Relaxed structures: P4/nmm LaCuOSe(102) on F-43m GaAs(100)

2 cells of LaCuOSe(102) on 6 of GaAs(100), with [010] along [01-1]; the film is strained by +0.6% and −1.2% in the plane and +0.3% along its normal. The learned potential PET-MAD placed the film on the substrate, for up to three pairs of terminations. DFT then relaxed up to 6 Å on each side of the interface, with the rest of the substrate held and the rest of the film rigid, and the same atoms of each slab alone.

The interface (48 As, 28 Cu, 48 Ga, 28 La, 28 O and 28 Se atoms), relaxed in r2SCAN+rVV10:
208
Lattice="0 7.9899 0 -11.9848 -3.9949 0 0 0 56" pbc="T T F"
Ga -7.989 -0.001 7.18
Ga -3.994 3.994 7.18
Ga 0.001 7.989 7.18
As -7.993 -2.287 7.274
As -3.998 1.708 7.274
As -7.996 2.286 7.274
As -0.006 2.286 7.274
As -0.003 5.703 7.274
As -4.001 6.281 7.274
Ga -9.991 -2 8.782
Ga -5.997 -1.999 8.781
Ga -9.992 1.996 8.781
Ga -5.996 1.995 8.782
Ga -2.002 1.996 8.781
Ga -2.001 5.99 8.782
As -9.986 -0.004 10.228
As -5.995 -0.003 10.229
As -1.996 -0.004 10.228
As -9.99 3.992 10.229
As -5.991 3.991 10.228
As -2 3.992 10.229
Ga -7.99 0 11.637
Ga -3.995 0 11.637
Ga 0 0 11.637
Ga -7.99 3.995 11.637
Ga -3.995 3.995 11.637
Ga 0 3.995 11.637
As -7.99 -1.998 13.049
As -7.99 1.998 13.049
As -3.995 1.998 13.049
As 0 1.998 13.049
As -3.995 5.992 13.049
As 0 5.992 13.049
Ga -9.987 -1.998 14.462
Ga -5.992 -1.997 14.462
Ga -9.987 1.997 14.462
Ga -5.992 1.998 14.462
Ga -1.997 1.998 14.462
Ga -1.997 5.992 14.462
As -9.987 0 15.874
As -5.992 0 15.874
As -1.997 0 15.874
As -9.987 3.995 15.874
As -5.992 3.995 15.874
As -1.997 3.995 15.874
Ga -7.99 0 17.287
Ga -3.995 0 17.287
Ga 0 0 17.287
Ga -7.99 3.995 17.287
Ga -3.995 3.995 17.287
Ga 0 3.995 17.287
As -7.99 -1.998 18.699
As -7.99 1.998 18.699
As -3.995 1.998 18.699
As 0 1.998 18.699
As -3.995 5.992 18.699
As 0 5.992 18.699
Ga -9.987 -1.998 20.111
Ga -5.992 -1.997 20.111
Ga -9.987 1.997 20.111
Ga -5.992 1.998 20.111
Ga -1.997 1.998 20.111
Ga -1.997 5.992 20.111
As -9.987 0 21.524
As -5.992 0 21.524
As -1.997 0 21.524
As -9.987 3.995 21.524
As -5.992 3.995 21.524
As -1.997 3.995 21.524
Ga -11.983 -0.016 22.913
Ga -7.986 -0.008 22.948
Ga -4.005 0.034 22.948
Ga -11.98 3.981 22.935
Ga -7.987 3.972 22.934
Ga -3.999 4.044 22.95
As -8.01 -2.029 24.347
As -11.934 1.962 24.316
As -0.028 1.996 24.316
As -7.957 1.988 24.372
As -4.019 2.05 24.358
As -3.98 6.045 24.382
Ga -10.034 -2.07 25.747
Ga -6.029 -1.941 25.772
Ga -9.949 1.917 25.779
Ga -5.982 2.061 25.831
Ga -2.022 2.065 25.753
Ga -1.903 6.094 25.755
As -9.766 -0.157 27.244
As -1.673 0.15 27.208
As -10.402 3.854 27.206
As -2.24 4.129 27.16
As -6.189 0.059 27.289
As -5.873 4.099 27.337
Ga -3.89 -0.385 27.705
Ga -8.185 4.12 27.93
Ga -0.033 3.829 27.955
Cu -9.816 2.777 29.422
O -3.689 6.717 29.374
Cu -9.398 -1.003 29.523
O -3.515 2.558 29.74
Se -0.185 6.526 30.105
La -5.941 -1.31 30.23
La -5.783 2.616 30.22
Se -0.053 2.602 30.164
La -2.731 4.623 30.246
Se -8.568 4.884 30.417
La -2.586 0.674 30.504
Se -8.554 0.976 30.552
Cu -10.965 -3.513 31.015
O -4.955 4.694 30.996
Cu -10.989 0.616 31.142
O -4.93 0.618 31.077
O -6.383 -1.296 32.527
O -6.327 2.707 32.527
Cu -0.379 6.611 32.535
Cu -0.429 2.775 32.671
Se -2.856 2.701 33.044
Se -2.852 6.668 33.02
La -8.668 -1.262 33.176
La -8.639 2.713 33.178
La -5.436 0.692 33.407
La -5.441 4.7 33.379
Se -11.282 -3.289 33.483
Se -11.238 0.705 33.63
O -7.721 0.715 34.034
Cu -1.744 0.673 34.026
O -7.733 4.716 34.011
Cu -1.725 4.709 34.03
O -9.112 -1.286 35.508
O -9.112 2.709 35.508
Cu -3.123 2.707 35.514
Cu -3.123 6.702 35.514
Se -5.585 -1.278 36.005
Se -5.585 2.717 36.005
La -11.389 -1.297 36.16
La -11.389 2.698 36.16
La -8.199 0.717 36.362
La -8.199 4.712 36.362
Se -2.023 0.707 36.515
Se -2.023 4.702 36.515
O -10.477 -3.287 37.013
O -10.477 0.708 37.013
Cu -4.489 0.719 37.006
Cu -4.489 4.714 37.006
O -11.873 -1.286 38.486
Cu -5.884 -1.288 38.493
O -11.873 2.709 38.486
Cu -5.884 2.707 38.493
Se -8.345 -1.278 38.983
Se -8.345 2.717 38.983
La -2.164 2.698 39.138
La -2.164 6.693 39.138
La -10.959 -3.278 39.341
La -10.959 0.717 39.341
Se -4.784 0.707 39.494
Se -4.784 4.702 39.494
Cu -7.25 0.719 39.984
O -1.253 0.708 39.992
Cu -7.25 4.714 39.984
O -1.253 4.703 39.992
Cu -8.644 -1.288 41.471
Cu -8.644 2.707 41.471
O -2.649 2.709 41.465
O -2.649 6.704 41.465
Se -11.106 -1.278 41.962
Se -11.106 2.717 41.962
La -4.925 -1.297 42.117
La -4.925 2.698 42.117
La -1.735 0.717 42.319
La -1.735 4.712 42.319
Se -7.544 0.707 42.472
Se -7.544 4.702 42.472
Cu -10.01 -3.276 42.963
Cu -10.01 0.719 42.963
O -4.014 0.708 42.97
O -4.014 4.703 42.97
O -5.419 -1.289 44.439
O -5.419 2.705 44.439
Cu -11.424 -1.289 44.464
Cu -11.424 2.706 44.464
Se -1.88 2.711 44.91
Se -1.88 6.706 44.91
La -7.705 -1.29 45.028
La -7.705 2.705 45.028
La -4.492 0.707 45.284
La -4.492 4.701 45.284
Se -10.308 -3.287 45.449
Se -10.308 0.708 45.449
O -6.798 0.708 45.912
O -6.798 4.703 45.912
Cu -0.79 0.716 46.004
Cu -0.79 4.711 46.004
O -8.165 -1.289 47.385
O -8.165 2.706 47.385
Cu -1.982 2.711 47.375
Cu -1.982 6.705 47.375
La -10.426 -1.287 48.086
Se -4.644 -1.286 48.07
La -10.426 2.708 48.086
Se -4.644 2.709 48.07
La -7.277 0.707 48.166
La -7.277 4.702 48.166
Cu -3.348 0.713 48.311
Cu -3.348 4.708 48.311
Se -0.959 0.713 48.475
Se -0.959 4.708 48.475
O -9.505 0.708 48.853
O -9.505 4.703 48.853

The strained slab of P4/nmm LaCuOSe(102) alone (28 Cu, 28 La, 28 O and 28 Se atoms), relaxed in r2SCAN+rVV10:
112
Lattice="0 7.9899 0 -11.9848 -3.9949 0 0 0 33.6" pbc="T T F"
O -3.64 2.72 7.151
O -3.639 6.715 7.15
Se -0.183 2.72 7.537
Se -0.182 6.714 7.538
Cu -9.796 -1.279 7.738
Cu -9.795 2.723 7.738
La -5.867 -1.275 7.866
La -2.708 0.723 7.921
La -5.867 2.72 7.866
La -2.708 4.718 7.922
Se -8.495 0.722 7.976
Se -8.491 4.717 7.974
O -4.97 0.723 8.628
O -4.969 4.717 8.628
Cu -11.199 -3.273 8.654
Cu -11.185 0.722 8.652
Cu -0.366 2.719 10.01
Cu -0.37 6.71 10.012
O -6.321 -1.275 10.121
O -6.321 2.72 10.121
Se -2.83 2.72 10.586
Se -2.83 6.715 10.586
La -8.646 -1.275 10.743
La -8.647 2.72 10.743
La -5.414 0.724 11.001
La -5.414 4.718 11.001
Se -11.258 -3.277 11.13
Se -11.258 0.718 11.13
O -7.71 0.723 11.598
Cu -1.714 0.723 11.573
O -7.71 4.718 11.598
Cu -1.712 4.718 11.571
O -9.115 -1.277 13.07
O -9.115 2.718 13.07
Cu -3.126 2.717 13.076
Cu -3.126 6.711 13.076
Se -5.588 -1.269 13.567
Se -5.588 2.726 13.567
La -11.392 -1.288 13.722
La -11.392 2.707 13.722
La -8.202 0.726 13.924
La -8.202 4.721 13.924
Se -2.026 0.716 14.077
Se -2.026 4.711 14.077
O -10.48 -3.277 14.575
O -10.48 0.718 14.575
Cu -4.492 0.729 14.568
Cu -4.492 4.724 14.568
O -11.876 -1.277 16.048
O -11.876 2.718 16.048
Cu -5.887 -1.278 16.055
Cu -5.887 2.717 16.055
Se -8.348 -1.269 16.545
Se -8.348 2.726 16.545
La -2.167 2.707 16.7
La -2.167 6.702 16.7
La -10.962 -3.269 16.902
La -10.962 0.726 16.902
Se -4.787 0.716 17.056
Se -4.787 4.711 17.056
Cu -7.252 0.729 17.546
Cu -7.252 4.724 17.546
O -1.256 0.718 17.554
O -1.256 4.713 17.554
Cu -8.647 -1.278 19.033
Cu -8.647 2.717 19.033
O -2.652 2.718 19.027
O -2.652 6.713 19.027
Se -11.109 -1.269 19.524
Se -11.109 2.726 19.524
La -4.928 -1.288 19.679
La -4.928 2.707 19.679
La -1.738 0.726 19.881
La -1.738 4.721 19.881
Se -7.547 0.716 20.034
Se -7.547 4.711 20.034
Cu -10.013 -3.266 20.524
Cu -10.013 0.729 20.524
O -4.017 0.718 20.532
O -4.017 4.713 20.532
Cu -11.427 -1.279 22.026
O -5.422 -1.28 22.001
Cu -11.427 2.716 22.026
O -5.422 2.715 22.001
Se -1.883 2.721 22.472
Se -1.883 6.716 22.472
La -7.708 -1.28 22.59
La -7.708 2.715 22.59
La -4.495 0.716 22.846
La -4.495 4.711 22.846
Se -10.311 -3.277 23.011
Se -10.311 0.718 23.011
O -6.8 0.718 23.474
O -6.8 4.713 23.474
Cu -0.793 0.726 23.566
Cu -0.793 4.721 23.566
O -8.168 -1.279 24.947
O -8.168 2.716 24.947
Cu -1.985 2.72 24.937
Cu -1.985 6.715 24.937
La -10.429 -1.278 25.648
Se -4.647 -1.276 25.632
La -10.429 2.717 25.648
Se -4.647 2.719 25.632
La -7.28 0.717 25.728
La -7.28 4.712 25.728
Cu -3.351 0.723 25.873
Cu -3.351 4.718 25.873
Se -0.962 0.723 26.037
Se -0.962 4.718 26.037
O -9.507 0.718 26.415
O -9.507 4.713 26.415

The interface (48 As, 28 Cu, 48 Ga, 28 La, 28 O and 28 Se atoms), relaxed in r2SCAN+rVV10:
208
Lattice="0 7.9899 0 -11.9848 -3.9949 0 0 0 57.6" pbc="T T F"
As -7.987 -2.018 6.571
As -11.982 1.977 6.571
As -3.993 1.977 6.571
Ga -9.488 -2.001 8.356
Ga -6.496 -2.001 8.363
Ga -10.491 1.994 8.363
Ga -5.493 1.994 8.356
Ga -2.501 1.994 8.363
Ga -1.498 5.989 8.356
As -9.986 -0.004 9.684
As -5.993 -0.001 9.682
As -1.997 -0.004 9.684
As -9.988 3.994 9.682
As -5.992 3.991 9.684
As -1.998 3.994 9.682
Ga -7.99 0.022 11.116
Ga -3.996 -0.021 11.115
Ga 0 0.022 11.116
Ga -7.991 3.974 11.115
Ga -3.995 4.017 11.116
Ga -0.001 3.974 11.115
As -7.99 -1.998 12.53
As -7.99 1.998 12.53
As -3.995 1.998 12.53
As 0 1.998 12.53
As -3.995 5.992 12.53
As 0 5.992 12.53
Ga -9.987 -1.998 13.943
Ga -5.992 -1.997 13.943
Ga -9.987 1.997 13.943
Ga -5.992 1.998 13.943
Ga -1.997 1.998 13.943
Ga -1.997 5.992 13.943
As -9.987 0 15.355
As -5.992 0 15.355
As -1.997 0 15.355
As -9.987 3.995 15.355
As -5.992 3.995 15.355
As -1.997 3.995 15.355
Ga -7.99 0 16.768
Ga -3.995 0 16.768
Ga 0 0 16.768
Ga -7.99 3.995 16.768
Ga -3.995 3.995 16.768
Ga 0 3.995 16.768
As -7.99 -1.998 18.18
As -7.99 1.998 18.18
As -3.995 1.998 18.18
As 0 1.998 18.18
As -3.995 5.992 18.18
As 0 5.992 18.18
Ga -9.987 -1.998 19.593
Ga -5.992 -1.997 19.593
Ga -9.987 1.997 19.593
Ga -5.992 1.998 19.593
Ga -1.997 1.998 19.593
Ga -1.997 5.992 19.593
As -9.987 0 21.005
As -5.992 0 21.005
As -1.997 0 21.005
As -9.987 3.995 21.005
As -5.992 3.995 21.005
As -1.997 3.995 21.005
Ga -7.99 0 22.417
Ga -3.995 0 22.417
Ga 0 0 22.417
Ga -7.99 3.995 22.417
Ga -3.995 3.995 22.417
Ga 0 3.995 22.417
As -11.974 -1.991 23.841
As -7.999 -2.004 23.818
As -4.022 2.009 23.826
As -3.982 5.981 23.843
As -0.017 5.985 23.818
As -7.961 1.999 23.857
Ga -10.007 1.955 25.206
Ga -2.021 2.069 25.21
Ga -6.01 5.974 25.219
Ga -9.968 -2.046 25.271
Ga -5.96 2.038 25.327
Ga -1.976 5.973 25.28
As -2.037 0.065 26.587
As -10.033 -0.026 26.664
As -6.038 -0.041 26.651
As -10.016 3.908 26.669
As -2.054 3.989 26.765
As -6.041 4.07 26.764
Ga -4.011 -0.467 27.9
Ga -0.066 0.364 27.941
Ga -8.043 0.487 27.976
Ga -0.02 3.46 28.017
Ga -8.055 3.408 28.057
Ga -4.054 4.677 28.088
As -11.584 -2.147 29.695
As -7.517 1.901 29.779
As -3.494 6.231 29.823
Cu -4.647 -0.714 31.724
O -10.56 3.517 31.735
O -10.535 -0.414 31.798
Se -7.038 -0.537 32.158
Cu -4.714 3.435 32.338
Se -7.073 3.58 32.287
La -0.813 7.536 32.338
La -9.664 -2.455 32.409
La -0.819 3.505 32.376
Se -3.526 1.39 32.508
La -9.625 1.551 32.454
Se -3.469 5.42 32.836
O -11.948 1.535 33.146
O -11.896 -2.473 33.189
Cu -6.049 1.44 33.219
Cu -5.997 5.549 33.312
Cu -7.304 -0.483 34.62
Cu -7.32 3.509 34.727
O -1.28 3.494 34.679
O -1.291 7.515 34.657
Se -9.749 -0.48 35.176
Se -9.775 3.509 35.181
La -3.582 -0.492 35.326
La -3.572 3.493 35.365
La -0.357 1.505 35.542
La -0.375 5.514 35.51
Se -6.203 1.496 35.716
Se -6.216 5.51 35.764
Cu -8.669 -2.482 36.174
Cu -8.656 1.52 36.178
O -2.644 1.498 36.194
O -2.64 5.503 36.206
Cu -10.036 -0.496 37.676
O -4.04 -0.494 37.669
Cu -10.036 3.499 37.676
O -4.04 3.501 37.669
Se -0.512 3.509 38.166
Se -0.512 7.504 38.166
La -6.316 -0.505 38.321
La -6.316 3.49 38.321
La -3.126 1.509 38.524
La -3.126 5.504 38.524
Se -8.936 -2.496 38.677
Se -8.936 1.499 38.677
Cu -11.401 -2.483 39.167
Cu -11.401 1.511 39.167
O -5.405 1.5 39.175
O -5.405 5.495 39.175
O -6.801 -0.494 40.648
O -6.801 3.501 40.648
Cu -0.811 3.499 40.654
Cu -0.811 7.494 40.654
Se -3.273 -0.486 41.145
Se -3.273 3.509 41.145
La -9.077 -0.505 41.3
La -9.077 3.49 41.3
La -5.887 1.509 41.502
La -5.887 5.504 41.502
Se -11.696 -2.496 41.655
Se -11.696 1.499 41.655
Cu -2.177 1.511 42.146
Cu -2.177 5.506 42.146
O -8.166 -2.494 42.153
O -8.166 1.5 42.153
O -9.561 -0.494 43.626
Cu -3.572 -0.496 43.633
O -9.561 3.501 43.626
Cu -3.572 3.499 43.633
Se -6.033 -0.486 44.123
Se -6.033 3.509 44.123
La -11.837 -0.505 44.278
La -11.837 3.49 44.278
La -8.648 -2.486 44.481
La -8.648 1.509 44.481
Se -2.472 1.499 44.634
Se -2.472 5.494 44.634
O -10.926 -2.494 45.132
O -10.926 1.5 45.132
Cu -4.938 1.511 45.124
Cu -4.938 5.506 45.124
Cu -6.351 -0.496 46.626
Cu -6.351 3.498 46.626
O -0.347 3.498 46.601
O -0.347 7.493 46.601
Se -8.792 -0.491 47.072
Se -8.792 3.504 47.072
La -2.633 -0.497 47.19
La -2.633 3.498 47.19
La -11.405 -2.496 47.446
La -11.405 1.499 47.446
Se -5.236 1.501 47.61
Se -5.236 5.495 47.61
O -1.725 1.501 48.074
O -1.725 5.496 48.074
Cu -7.702 -2.486 48.166
Cu -7.702 1.509 48.166
Cu -8.895 -0.492 49.537
O -3.092 -0.497 49.547
Cu -8.895 3.503 49.537
O -3.092 3.498 49.547
Se -11.557 -0.493 50.232
La -5.353 -0.495 50.247
Se -11.557 3.501 50.232
La -5.353 3.5 50.247
La -2.204 1.5 50.327
La -2.204 5.495 50.327
Cu -10.26 -2.489 50.473
Cu -10.26 1.506 50.473
Se -7.872 -2.49 50.636
Se -7.872 1.505 50.636
O -4.432 1.501 51.015
O -4.432 5.496 51.015
